Relaxed point defects in CrSi (P4/nmm)

Each is one defect in a periodic cell, named by the atoms that it adds and removes. Nearby atoms may have rearranged, and its site needn't be the most stable one. Unless it was free, the lattice is the bulk crystal's, which may come from another functional.

Sb in place of one Cr atom (Cr31SbSi32), relaxed in r2SCAN:
64
Lattice="6.014 6.014 -5.1161 6.014 -6.014 -5.1161 -6.014 -6.014 -5.1161" pbc="T T T"
Si 3.758 -5.262 -12.128
Si 6.766 -2.254 -12.128
Si 3.702 -2.198 -12.077
Cr 5.25 -3.747 -10.976
Cr 2.255 -6.756 -10.949
Cr 2.255 -3.768 -10.949
Cr 0.752 -8.232 -9.499
Cr 0.752 -5.262 -9.523
Cr 3.761 -5.262 -9.534
Cr 0.752 -2.292 -9.499
Cr 3.803 -2.3 -9.531
Cr 6.766 -2.257 -9.534
Sb 0.752 0.752 -9.51
Cr 3.796 0.752 -9.499
Cr 6.766 0.752 -9.523
Cr 9.736 0.752 -9.499
Si -0.758 -6.747 -8.359
Si 2.262 -6.747 -8.359
Si -0.758 -3.778 -8.359
Si 2.262 -3.778 -8.359
Si 5.27 -3.766 -8.373
Si 5.281 -0.758 -8.359
Si 8.25 -0.758 -8.359
Si -0.92 -9.605 -8.312
Si -0.92 -0.92 -8.312
Si 2.424 -0.92 -8.312
Si -2.257 -5.262 -6.975
Si 0.752 -5.262 -6.987
Si 3.761 -5.262 -6.975
Si -2.312 -2.312 -6.96
Si 0.752 -2.256 -7.012
Si 3.816 -2.312 -6.96
Si 6.766 -2.257 -6.975
Si 3.76 0.752 -7.012
Si 6.766 0.752 -6.987
Si 3.816 3.816 -6.96
Si 6.766 3.761 -6.975
Si 0.752 0.752 -6.846
Cr -3.75 -6.775 -5.852
Cr -3.75 -3.75 -5.852
Cr 5.253 -3.75 -5.852
Cr -0.764 -0.764 -5.86
Cr 2.267 -0.764 -5.86
Cr 2.267 2.267 -5.86
Cr -0.742 -6.766 -5.833
Cr 2.246 -6.766 -5.833
Cr -0.742 -3.759 -5.833
Cr 2.246 -3.759 -5.833
Cr 5.262 -0.742 -5.833
Cr 5.262 2.246 -5.833
Cr 0.752 -2.253 -4.418
Cr -2.211 -2.211 -4.415
Cr 3.714 -2.211 -4.415
Cr 0.752 0.752 -4.389
Cr 3.757 0.752 -4.418
Cr 3.714 3.714 -4.415
Si -0.744 -0.744 -3.257
Si 2.248 -0.744 -3.257
Si 2.248 2.248 -3.257
Si -0.733 -3.752 -3.243
Si 2.236 -3.752 -3.243
Si -3.591 -3.591 -3.196
Si 0.752 0.752 -1.966
Cr -0.761 -0.761 -0.736

Sb in place of one Si atom (Cr32SbSi31), relaxed in r2SCAN:
64
Lattice="6.014 6.014 -5.1161 6.014 -6.014 -5.1161 -6.014 -6.014 -5.1161" pbc="T T T"
Si 3.734 -5.262 -12.103
Si 3.734 -2.231 -12.105
Si 6.766 -2.23 -12.103
Cr 2.248 -6.767 -10.944
Cr 2.248 -3.758 -10.944
Cr 5.202 -3.698 -10.92
Cr 0.752 -8.263 -9.519
Cr 0.752 -5.262 -9.522
Cr 3.75 -5.262 -9.515
Cr 0.752 -2.262 -9.519
Cr 3.775 -2.272 -9.526
Cr 6.766 -2.246 -9.515
Cr 0.752 0.752 -9.54
Cr 3.765 0.752 -9.519
Cr 6.766 0.752 -9.522
Cr 9.766 0.752 -9.519
Si -0.821 -9.703 -8.403
Si -0.752 -6.758 -8.361
Si 2.256 -6.758 -8.361
Si -0.752 -3.766 -8.361
Si 2.256 -3.766 -8.361
Si 5.269 -3.766 -8.353
Si -0.821 -0.821 -8.403
Si 2.325 -0.821 -8.403
Si 5.27 -0.752 -8.361
Si 8.262 -0.752 -8.361
Si -2.255 -5.262 -6.986
Si 0.752 -5.262 -6.986
Si 3.759 -5.262 -6.986
Si -2.28 -2.28 -6.989
Si 0.752 -2.28 -6.987
Si 3.783 -2.28 -6.989
Si 6.766 -2.255 -6.986
Sb 0.752 0.752 -6.973
Si 3.784 0.752 -6.987
Si 6.766 0.752 -6.986
Si 3.783 3.783 -6.989
Si 6.766 3.759 -6.986
Cr -3.763 -6.761 -5.831
Cr -0.753 -6.759 -5.828
Cr 2.256 -6.759 -5.828
Cr -3.763 -3.763 -5.831
Cr -0.753 -3.766 -5.828
Cr 2.256 -3.766 -5.828
Cr 5.267 -3.763 -5.831
Cr -0.812 -0.812 -5.804
Cr 2.316 -0.812 -5.804
Cr 5.269 -0.753 -5.828
Cr 2.316 2.316 -5.804
Cr 5.269 2.256 -5.828
Cr 0.752 -2.264 -4.399
Cr -2.239 -2.239 -4.41
Cr 3.743 -2.239 -4.41
Cr 3.768 0.752 -4.399
Cr 3.743 3.743 -4.41
Cr 0.752 0.752 -4.346
Si -3.689 -3.689 -3.287
Si -0.744 -3.758 -3.245
Si 2.248 -3.758 -3.245
Si -0.745 -0.745 -3.237
Si 2.248 -0.745 -3.237
Si 2.248 2.248 -3.237
Si 0.752 0.752 -1.874
Cr -0.747 -0.747 -0.715
